Relaxed structures from a DFT study of interstitial Cl in a stack of orthorhombic Hf0.5Zr0.5O2 between TiN(111) electrodes with 5.6 more O per nm²

They can include metastable forms and reference structures, such as a clean host or a free molecule. Learned potentials proposed many of the starting structures, and made any amorphous part.

A periodic cell (ClHf36N60O162Ti80Zr36), relaxed in r2SCAN:
375
Lattice="15.1531 0 0 0 10.5307 0 -0.4786 1.3889 25.1728" pbc="T T T"
Ti 1.715 2.515 0.017
Ti 7.688 2.545 0.005
Ti 4.662 2.588 0.009
Ti 9.183 5.119 0.03
Ti 12.287 5.273 0.005
Ti 1.693 7.794 0.034
Ti 7.728 7.822 -0.001
Ti 10.713 7.837 0.017
Ti 4.642 7.862 0.002
Ti 3.154 10.395 0.039
Ti 9.189 10.371 0.031
Ti 3.193 5.152 0.065
N 13.766 0.857 1.039
N 12.24 3.476 0.986
N 1.65 0.793 1.121
N 4.675 0.813 1.106
N 7.69 0.802 1.114
N 10.713 0.8 1.086
N 0.175 3.456 1.062
N 6.185 3.455 1.104
N 10.743 6.045 1.068
N 1.635 6.052 1.108
N 4.68 6.098 1.13
N 7.694 6.066 1.111
N 13.773 6.109 1.11
N 0.124 8.721 1.064
N 6.192 8.72 1.095
N 9.21 8.666 1.149
N 12.261 8.739 1.07
N 3.179 3.423 1.156
N 9.181 3.401 1.151
N 3.167 8.686 1.159
Ti 12.27 1.715 2.238
Ti 13.778 4.34 2.233
Ti 0.108 1.684 2.263
Ti 3.149 1.682 2.291
Ti 6.185 1.698 2.295
Ti 9.221 1.678 2.287
Ti 1.648 4.319 2.281
Ti 4.694 4.315 2.314
Ti 7.68 4.307 2.309
Ti 10.721 4.303 2.26
Ti 0.108 6.958 2.284
Ti 3.177 6.965 2.312
Ti 6.186 6.966 2.288
Ti 9.226 6.953 2.294
Ti 12.266 6.971 2.288
Ti 1.652 9.586 2.28
Ti 4.677 9.58 2.302
Ti 7.702 9.578 2.308
Ti 10.723 9.581 2.272
Ti 13.764 9.627 2.254
N 1.627 2.572 3.517
N 4.676 2.561 3.547
N 10.743 2.568 3.515
N 13.766 2.582 3.493
N 0.122 5.208 3.518
N 3.158 5.204 3.541
N 6.189 5.189 3.55
N 9.217 5.183 3.539
N 12.255 5.206 3.505
N 1.631 7.839 3.523
N 7.709 7.829 3.55
N 10.745 7.834 3.53
N 13.768 7.846 3.509
N 0.119 10.474 3.515
N 3.16 10.466 3.538
N 6.188 10.458 3.55
N 9.213 10.45 3.543
N 12.255 10.483 3.5
N 7.703 2.554 3.557
N 4.681 7.843 3.55
Ti 12.27 3.46 4.743
Ti 12.278 8.719 4.747
Ti 1.628 0.833 4.767
Ti 4.682 0.812 4.786
Ti 7.689 0.802 4.796
Ti 10.738 0.816 4.762
Ti 13.763 0.815 4.762
Ti 3.14 3.45 4.768
Ti 6.202 3.401 4.826
Ti 9.233 3.448 4.783
Ti 0.106 3.455 4.751
Ti 1.635 6.1 4.774
Ti 4.68 6.086 4.767
Ti 7.694 6.074 4.775
Ti 10.731 6.077 4.774
Ti 13.768 6.076 4.78
Ti 0.108 8.717 4.753
Ti 3.15 8.721 4.782
Ti 6.201 8.69 4.816
Ti 9.229 8.705 4.79
N 3.105 1.692 5.885
N 9.273 1.669 5.923
N 12.265 1.716 5.935
N 1.632 4.347 5.94
N 10.73 4.35 5.942
N 3.152 6.993 5.925
N 6.183 6.996 5.945
N 12.267 6.976 5.942
N 1.639 9.617 5.945
N 10.735 9.621 5.939
N 13.759 9.601 5.949
N 0.124 1.7 5.962
N 6.172 1.665 6.021
N 4.661 4.301 5.972
N 7.712 4.261 6.032
N 13.755 4.333 5.962
N 0.128 6.966 5.959
N 9.244 6.95 5.95
N 7.713 9.538 6.039
N 4.666 9.572 5.992
Ti 4.526 2.514 7.003
Ti 1.668 2.597 7.035
Ti 10.774 2.606 7.027
Ti 13.766 2.593 7.047
Ti 0.138 5.213 7.048
Ti 12.198 5.218 7.026
Ti 3.143 5.277 7.037
Ti 6.174 5.294 6.982
Ti 1.665 7.86 7.034
Ti 10.782 7.876 7.024
Ti 13.775 7.867 7.047
Ti 0.129 10.47 7.045
Ti 3.144 10.532 7.05
Ti 12.215 10.487 7.019
Ti 7.801 2.391 7.061
Ti 9.219 5.245 7.067
Ti 7.73 7.704 7.1
Ti 4.632 7.806 7.075
Ti 6.185 10.434 7.093
Ti 9.23 10.505 7.079
O 1.619 0.874 8.321
O 10.754 0.87 8.267
O 3.145 3.538 8.292
O 12.299 3.51 8.332
O 1.619 6.153 8.305
O 10.735 6.154 8.284
O 3.142 8.769 8.267
O 12.301 8.775 8.313
O 13.968 0.812 8.528
O 9.358 3.26 8.54
O -0.037 3.433 8.543
O 7.577 5.917 8.51
O 4.58 5.98 8.452
O 9.38 8.531 8.514
O -0.035 8.705 8.542
O 4.564 0.577 8.622
O 7.521 0.609 8.577
Cl 6.132 3.448 8.597
O 13.99 6.075 8.556
O 6.404 8.53 8.561
Hf 0.489 1.765 9.783
Hf 13.488 4.399 9.78
Hf 5.927 6.792 9.84
Hf 0.471 7.013 9.784
Hf 13.49 9.668 9.761
Hf 8.051 9.407 9.851
Hf 10.65 1.923 10.005
Hf 8.222 4.214 9.987
Hf 10.638 7.211 10.022
Hf 3.327 9.775 10.026
Hf 5.87 1.349 10.051
Hf 3.33 4.498 10.077
O 12.111 5.785 10.616
O 12.116 11.069 10.63
O 1.863 3.112 10.664
O 1.855 8.39 10.652
O 9.351 11.027 10.743
O 7.329 2.501 10.836
O 4.667 2.98 10.828
O 1.913 5.835 10.836
O 9.319 5.753 10.76
O 4.648 8.387 10.787
O 12.052 8.522 10.829
O 12.056 3.237 10.862
O 6.703 5.13 10.911
O 1.947 11.114 10.87
O 7.255 7.781 10.957
O 6.785 10.401 11.073
O 14.602 11.064 11.135
O 14.543 3.187 11.174
O 14.593 5.805 11.191
O 4.495 5.946 11.17
O 14.526 8.432 11.152
O 9.469 8.598 11.198
O 9.547 3.278 11.318
O 4.464 11.087 11.377
Zr 10.925 4.691 12.119
Zr 3.09 7.328 12.092
Zr 10.883 9.993 12.064
Zr 13.076 1.893 12.156
Zr 3.076 2.022 12.155
Zr 0.907 4.539 12.208
Zr 13.067 7.192 12.173
Zr 0.92 9.774 12.166
O 3.283 4.146 12.304
O 10.722 6.807 12.3
Zr 8.445 1.614 12.401
Zr 5.483 4.352 12.425
Zr 8.505 7.003 12.454
Zr 5.467 9.503 12.508
O 1.569 2.977 13.447
O 6.831 3.084 13.403
O 11.83 3.18 13.41
O 12.44 5.613 13.393
O 7.083 5.735 13.406
O 11.933 8.532 13.431
O 12.302 10.968 13.422
O 2.079 5.878 13.465
O 1.664 8.321 13.463
O 6.939 8.343 13.478
O 7.046 10.988 13.512
O 2.136 11.051 13.459
O 4.36 7.853 13.691
O 9.619 10.503 13.664
O 4.248 2.517 13.848
O 9.656 5.194 13.757
O 14.168 2.389 13.932
O -0.182 5.018 13.939
O 14.215 7.676 13.889
O -0.229 10.326 13.875
O 9.2 2.536 14.063
O 9.245 7.856 14.148
O 4.769 5.173 14.166
O 4.722 10.405 14.172
Hf 10.907 1.58 14.61
Hf 3.028 4.197 14.647
Hf 10.965 6.851 14.582
Hf 0.713 1.515 14.722
Hf 13.266 4.148 14.688
Hf 8.095 4.202 14.698
Hf 0.722 6.821 14.73
Hf 3.017 9.454 14.703
Hf 13.263 9.479 14.701
Hf 5.819 1.577 14.774
Hf 5.877 6.853 14.759
Hf 8.121 9.515 14.765
O 11.855 2.934 15.908
O 12.205 5.576 15.86
O 11.868 8.208 15.908
O 12.197 10.841 15.927
O 1.758 2.92 15.956
O 6.794 2.966 15.986
O 2.115 5.551 15.974
O 7.159 5.59 15.97
O 1.765 8.175 15.991
O 6.817 8.235 16.021
O 2.083 10.811 15.992
O 7.137 10.861 16.03
O 9.853 6.332 16.339
O 9.813 1.037 16.353
O 4.112 3.688 16.428
O 9.153 3.707 16.44
O 4.125 8.932 16.433
O 14.27 8.921 16.435
O -0.298 1 16.47
O 14.236 3.655 16.47
O -0.28 6.272 16.464
O 4.814 6.372 16.517
O 9.159 8.998 16.507
O 4.79 1.086 16.553
Zr 8.2 1.925 17.25
Zr 13.2 1.909 17.222
Zr 10.83 4.569 17.154
Zr 13.219 7.188 17.196
Zr 10.831 9.831 17.228
Zr 3.117 1.938 17.291
Zr 0.743 4.541 17.265
Zr 5.749 4.565 17.273
Zr 3.141 7.181 17.295
Zr 8.247 7.174 17.264
Zr 0.729 9.807 17.32
Zr 5.757 9.814 17.296
O 12.198 5.835 18.416
O 11.832 3.204 18.459
O 7.138 5.885 18.532
O 11.863 8.467 18.468
O 12.191 11.11 18.528
O 1.762 3.237 18.576
O 6.818 3.254 18.572
O 2.088 5.858 18.569
O 1.786 8.499 18.593
O 6.81 8.512 18.608
O 2.078 11.143 18.589
O 7.151 11.14 18.552
O 9.773 5.191 18.845
O 14.256 2.51 18.94
O 14.263 7.826 18.928
O 9.21 2.54 18.963
O 4.153 2.568 19.027
O -0.309 5.174 18.973
O 4.721 5.184 18.997
O 4.171 7.831 19.021
O 9.226 7.818 18.969
O -0.301 10.427 19.039
O 4.733 10.444 19.021
O 9.799 10.439 18.955
Hf 13.165 4.252 19.694
Hf 10.905 6.885 19.719
Hf 10.848 1.647 19.77
Hf 0.705 1.654 19.828
Hf 5.819 1.651 19.78
Hf 3.093 4.275 19.846
Hf 8.214 4.291 19.788
Hf 0.702 6.902 19.777
Hf 5.829 6.916 19.794
Hf 8.187 9.528 19.816
Hf 13.168 9.508 19.769
Hf 3.131 9.528 19.856
O 12.171 5.58 20.926
O 11.846 2.959 21.032
O 11.821 8.233 21.026
O 7.105 5.557 21.079
O 7.112 10.833 21.086
O 12.194 10.909 21.13
O 1.704 2.961 21.168
O 6.767 2.965 21.181
O 2.067 5.606 21.161
O 1.68 8.234 21.183
O 6.806 8.193 21.224
O 2.122 10.857 21.177
O 14.215 3.622 21.334
O 9.701 6.214 21.252
O 9.235 3.592 21.423
O -0.352 6.327 21.406
O 4.719 6.27 21.412
O 14.162 8.949 21.425
O 4.754 11.545 21.43
O 9.722 11.494 21.379
O 4.122 3.628 21.545
O 9.229 8.853 21.472
O -0.314 11.53 21.522
O 4.131 8.859 21.556
Zr 8.196 1.909 22.239
Zr 10.817 9.799 22.228
Zr 3.152 1.907 22.276
Zr 13.273 2.051 22.337
Zr 10.838 4.663 22.283
Zr 3.12 7.086 22.325
Zr 8.24 7.052 22.3
Zr 0.603 9.782 22.269
Zr 0.462 4.678 22.364
Zr 5.688 4.67 22.385
Zr 5.692 9.902 22.387
Zr 13.263 7.231 22.512
O 11.697 6.237 23.305
O 14.058 5.463 23.604
O 11.818 3.188 23.721
O 9.508 5.343 23.744
O 11.822 8.752 23.73
O -0.311 3.006 23.809
O 6.986 5.828 23.75
O -0.274 8.394 23.81
O 7.16 11.017 23.772
O 5.701 3.195 23.9
O 1.447 5.722 23.89
O 4.198 5.716 23.853
O 5.698 8.481 23.93
O 1.205 10.915 23.921
O 10.205 10.904 23.942
O 4.196 10.969 23.855
O 13.295 11.148 23.878
O 8.64 2.868 23.98
O 2.708 2.986 23.965
O 8.7 8.206 23.971
O 2.693 8.29 23.957
Ti 10.155 3.931 25.148
Ti 13.367 4.006 25.071
Ti -0.376 6.631 25.095
Ti 13.29 9.228 25.1
Ti -0.314 11.892 25.136
Ti 5.699 11.865 25.149
Ti 11.754 11.889 25.138
Ti 5.667 6.606 25.162

A periodic cell (ClHf36N60O162Ti80Zr36), relaxed in r2SCAN:
375
Lattice="15.1531 0 0 0 10.5307 0 -0.4786 1.3889 25.1728" pbc="T T T"
Ti 1.723 2.534 0.008
Ti 4.664 2.597 0.003
Ti 9.189 5.132 0.024
Ti 1.698 7.812 0.027
Ti 10.724 7.85 0.016
Ti 4.647 7.875 -0.001
Ti 3.161 10.402 0.034
Ti 9.19 10.385 0.03
Ti 3.199 5.163 0.057
N 13.772 0.876 1.033
N 12.249 3.496 0.973
N 1.661 0.809 1.112
N 4.681 0.82 1.101
N 7.698 0.813 1.113
N 10.723 0.816 1.079
N 3.184 3.438 1.149
N 9.192 3.419 1.145
N 0.183 3.473 1.053
N 6.192 3.471 1.097
N 1.644 6.07 1.103
N 4.686 6.108 1.124
N 7.7 6.081 1.106
N 10.749 6.062 1.064
N 13.782 6.131 1.094
N 0.137 8.74 1.063
N 6.199 8.73 1.091
N 9.222 8.683 1.147
N 12.265 8.761 1.069
N 3.172 8.7 1.156
Ti 0.118 1.706 2.249
Ti 12.274 1.736 2.236
Ti 13.788 4.355 2.215
Ti 13.773 9.642 2.245
Ti 3.16 1.703 2.284
Ti 6.196 1.715 2.28
Ti 9.228 1.699 2.275
Ti 1.66 4.335 2.274
Ti 4.694 4.33 2.303
Ti 7.696 4.318 2.302
Ti 10.735 4.322 2.253
Ti 0.114 6.982 2.273
Ti 3.192 6.979 2.306
Ti 6.192 6.976 2.285
Ti 9.229 6.971 2.288
Ti 12.273 6.997 2.281
Ti 1.664 9.604 2.286
Ti 4.688 9.588 2.293
Ti 7.704 9.578 2.311
Ti 10.732 9.604 2.279
N 1.647 2.586 3.509
N 4.681 2.577 3.536
N 7.719 2.569 3.541
N 10.752 2.59 3.511
N 13.776 2.6 3.482
N 0.133 5.23 3.502
N 3.169 5.222 3.533
N 6.196 5.208 3.541
N 9.231 5.206 3.528
N 12.266 5.231 3.49
N 1.637 7.856 3.518
N 10.752 7.855 3.526
N 13.779 7.876 3.508
N 0.129 10.494 3.506
N 3.173 10.485 3.535
N 6.194 10.469 3.535
N 9.22 10.478 3.535
N 12.26 10.515 3.497
N 4.692 7.849 3.55
N 7.717 7.832 3.556
Ti 4.686 0.817 4.749
Ti 13.786 0.834 4.749
Ti 0.13 3.48 4.727
Ti 12.286 3.482 4.728
Ti 12.268 8.76 4.747
Ti 7.702 0.795 4.774
Ti 10.732 0.844 4.768
Ti 1.627 0.85 4.765
Ti 6.193 3.43 4.778
Ti 3.157 3.468 4.77
Ti 9.254 3.478 4.778
Ti 1.647 6.122 4.761
Ti 4.686 6.097 4.782
Ti 7.718 6.083 4.776
Ti 10.733 6.106 4.768
Ti 13.782 6.104 4.754
Ti 0.129 8.749 4.758
Ti 3.16 8.727 4.779
Ti 6.209 8.7 4.806
Ti 9.25 8.749 4.781
N 0.141 1.702 5.924
N 3.164 1.739 5.945
N 6.21 1.693 5.905
N 7.736 4.311 5.916
N 1.644 4.369 5.908
N 10.775 4.387 5.909
N 13.782 4.363 5.92
N 3.159 7.015 5.923
N 12.281 7.019 5.924
N 1.651 9.634 5.933
N 10.725 9.653 5.924
N 9.213 1.718 6.01
N 12.27 1.76 5.95
N 4.664 4.321 5.982
N 6.192 6.912 5.997
N 9.243 6.934 5.992
N 0.141 6.983 5.963
N 7.695 9.543 6.007
N 4.69 9.593 5.985
N 13.756 9.649 5.955
Ti 1.628 2.637 7.022
Ti 13.845 2.632 7.016
Ti 6.252 5.132 7.049
Ti 0.153 5.202 7.048
Ti 3.125 5.299 7.007
Ti 12.24 5.26 6.989
Ti 1.687 7.892 7.036
Ti 10.79 7.916 7.014
Ti 13.788 7.913 7.034
Ti 0.151 10.491 7.049
Ti 3.16 10.522 7.035
Ti 12.166 10.529 7.017
Ti 4.685 2.538 7.064
Ti 7.687 2.583 7.057
Ti 10.781 2.711 7.07
Ti 7.711 7.729 7.096
Ti 4.647 7.834 7.083
Ti 6.169 10.53 7.057
Ti 9.213 10.489 7.071
Ti 9.263 5.119 7.157
O 12.461 3.554 8.229
O 10.851 6.227 8.219
O 1.628 0.911 8.31
O 10.699 0.928 8.262
O 3.018 3.56 8.253
O 1.627 6.16 8.33
O 3.147 8.806 8.27
O 12.314 8.829 8.293
O 4.47 6.091 8.447
O 13.986 0.835 8.52
O 0.034 3.447 8.5
O 7.554 5.985 8.5
O 13.997 6.092 8.536
O 6.273 8.353 8.528
O -0.031 8.72 8.535
O 7.565 10.595 8.506
O 4.612 0.57 8.599
O 9.405 8.438 8.563
O 9.969 3.733 8.725
Cl 5.601 3.695 9
O 8.024 2.31 9.094
Hf 6.286 1.325 9.736
Hf 8.168 4.254 9.713
Hf 0.483 1.794 9.771
Hf 13.409 4.436 9.763
Hf 0.46 7.051 9.79
Hf 13.447 9.714 9.785
Hf 5.859 6.793 9.865
Hf 10.394 1.996 9.974
Hf 3.237 4.61 9.966
Hf 10.641 7.189 9.997
Hf 8.082 9.28 9.953
Hf 3.386 9.837 10.024
O 12.104 5.786 10.615
O 12.034 11.078 10.601
O 9.363 5.748 10.699
O 1.882 8.389 10.652
O 1.818 3.154 10.758
O 11.921 3.236 10.788
O 4.648 8.41 10.822
O 12.039 8.517 10.829
O 9.263 11.001 10.845
O 1.86 5.812 10.893
O 1.924 11.103 10.854
O 6.85 5.255 10.983
O 7.23 7.749 10.974
O 6.788 10.366 11.034
O 14.442 3.205 11.099
O 14.513 8.455 11.146
O 14.581 11.086 11.121
O 14.554 5.844 11.182
O 4.44 5.93 11.181
O 4.497 0.685 11.256
O 6.762 2.56 11.32
O 9.497 8.549 11.26
O 9.306 3.279 11.357
O 4.155 3.466 11.372
Zr 3.075 1.908 12.141
Zr 12.969 1.883 12.076
Zr 10.841 4.651 12.071
Zr 3.11 7.325 12.089
Zr 10.847 10.009 12.069
Zr 0.753 4.515 12.192
Zr 13.035 7.181 12.177
Zr 0.892 9.755 12.155
O 10.702 6.753 12.325
Zr 5.783 4.245 12.363
Zr 8.479 6.921 12.407
Zr 8.349 1.67 12.478
Zr 5.457 9.601 12.494
O 1.748 3.098 13.401
O 11.816 3.145 13.385
O 12.433 5.568 13.353
O 2.156 5.738 13.388
O 1.642 8.263 13.434
O 11.909 8.51 13.431
O 12.314 10.952 13.402
O 7.148 5.716 13.501
O 6.87 8.337 13.453
O 6.985 10.984 13.534
O 2.077 11.056 13.465
O 6.872 3.11 13.685
O 4.316 7.869 13.722
O 9.599 10.485 13.703
O 14.241 2.435 13.803
O 4.224 2.533 13.841
O 9.691 5.128 13.781
O -0.196 5.023 13.944
O 14.21 7.65 13.895
O -0.233 10.31 13.882
O 4.744 5.136 13.989
O 9.2 2.511 14.132
O 9.193 7.8 14.125
O 4.662 10.459 14.165
Hf 10.9 1.54 14.599
Hf 10.934 6.826 14.553
Hf 0.702 1.55 14.699
Hf 13.228 4.121 14.652
Hf 3.088 4.19 14.712
Hf 0.752 6.768 14.691
Hf 5.836 6.806 14.725
Hf 3 9.437 14.684
Hf 8.08 9.468 14.742
Hf 13.259 9.456 14.684
Hf 5.785 1.598 14.836
Hf 8.167 4.217 14.835
O 12.205 5.567 15.837
O 11.863 2.916 15.886
O 11.845 8.184 15.904
O 12.195 10.817 15.915
O 1.748 2.907 15.957
O 2.098 5.541 15.966
O 7.115 5.564 16.029
O 1.749 8.159 15.968
O 6.785 8.189 16.011
O 2.081 10.806 15.99
O 7.121 10.821 16.038
O 6.8 2.922 16.134
O 9.81 6.274 16.31
O -0.306 0.998 16.42
O 9.828 1.016 16.381
O 14.235 3.634 16.429
O 4.128 3.656 16.447
O -0.274 6.272 16.442
O 4.111 8.92 16.424
O 14.249 8.924 16.442
O 9.174 3.666 16.541
O 4.755 6.306 16.458
O 9.143 8.966 16.486
O 4.774 1.062 16.591
Zr 13.194 1.885 17.209
Zr 10.861 4.567 17.158
Zr 13.221 7.181 17.168
Zr 10.817 9.803 17.208
Zr 3.095 1.913 17.3
Zr 8.217 1.872 17.299
Zr 0.719 4.529 17.254
Zr 5.767 4.532 17.327
Zr 3.134 7.174 17.277
Zr 8.225 7.162 17.252
Zr 0.726 9.798 17.293
Zr 5.744 9.788 17.302
O 12.206 5.825 18.402
O 11.836 3.182 18.45
O 11.861 8.452 18.465
O 12.191 11.088 18.518
O 1.755 3.226 18.57
O 2.087 5.847 18.559
O 7.14 5.876 18.556
O 1.779 8.491 18.578
O 6.811 8.495 18.607
O 2.071 11.127 18.59
O 7.137 11.117 18.572
O 6.82 3.248 18.657
O 14.26 2.506 18.917
O 9.798 5.176 18.856
O 14.262 7.815 18.918
O 9.787 10.427 18.942
O 9.204 2.516 19.022
O 4.148 2.557 19.034
O -0.314 5.167 18.96
O 4.716 5.183 19.015
O 4.178 7.822 19
O 9.229 7.804 18.953
O -0.309 10.429 19.012
O 4.731 10.432 19.041
Hf 13.165 4.24 19.685
Hf 10.908 6.88 19.707
Hf 0.701 1.646 19.82
Hf 5.818 1.646 19.798
Hf 10.858 1.621 19.769
Hf 3.086 4.262 19.842
Hf 8.241 4.289 19.813
Hf 0.704 6.897 19.761
Hf 5.828 6.91 19.805
Hf 3.127 9.511 19.848
Hf 8.188 9.51 19.816
Hf 13.172 9.494 19.751
O 12.181 5.574 20.916
O 11.853 2.95 21.024
O 11.83 8.223 21.028
O 7.111 5.549 21.095
O 7.122 10.822 21.095
O 12.202 10.895 21.126
O 1.703 2.953 21.163
O 6.766 2.952 21.233
O 2.071 5.598 21.154
O 9.704 6.203 21.24
O 1.685 8.225 21.173
O 6.814 8.185 21.229
O 2.127 10.849 21.171
O 14.224 3.615 21.321
O -0.347 6.321 21.394
O 4.725 6.267 21.425
O 14.176 8.943 21.41
O 4.759 11.541 21.447
O 9.734 11.475 21.382
O 4.121 3.622 21.546
O 9.245 3.588 21.452
O 4.136 8.849 21.549
O 9.243 8.836 21.465
O -0.312 11.524 21.514
Zr 8.21 1.896 22.249
Zr 10.822 9.79 22.227
Zr 3.15 1.9 22.276
Zr 13.279 2.049 22.329
Zr 10.85 4.664 22.277
Zr 8.254 7.037 22.307
Zr 3.119 7.075 22.327
Zr 0.612 9.776 22.262
Zr 0.469 4.675 22.355
Zr 5.693 4.654 22.382
Zr 5.697 9.888 22.377
Zr 13.276 7.228 22.495
O 11.716 6.232 23.297
O 14.073 5.47 23.596
O 11.829 3.194 23.716
O 9.515 5.369 23.732
O 11.819 8.739 23.746
O -0.307 3.011 23.8
O 6.994 5.823 23.76
O -0.27 8.405 23.806
O 7.17 11.023 23.776
O 5.702 3.197 23.912
O 1.461 5.739 23.871
O 4.203 5.722 23.86
O 5.706 8.485 23.931
O 1.216 10.927 23.909
O 10.211 10.913 23.94
O 4.199 10.976 23.862
O 13.3 11.148 23.871
O 8.647 2.881 23.986
O 2.714 2.994 23.962
O 8.705 8.22 23.968
O 2.698 8.302 23.95
Ti 10.16 3.951 25.141
Ti 13.373 4.02 25.061
Ti -0.361 6.64 25.087
Ti 13.298 9.265 25.097
Ti -0.306 11.901 25.128
Ti 5.709 11.88 25.144
Ti 11.763 11.904 25.132
Ti 7.218 3.953 25.17
Ti 5.675 6.617 25.158
Ti 11.815 6.691 25.163
Ti 7.258 9.23 25.166
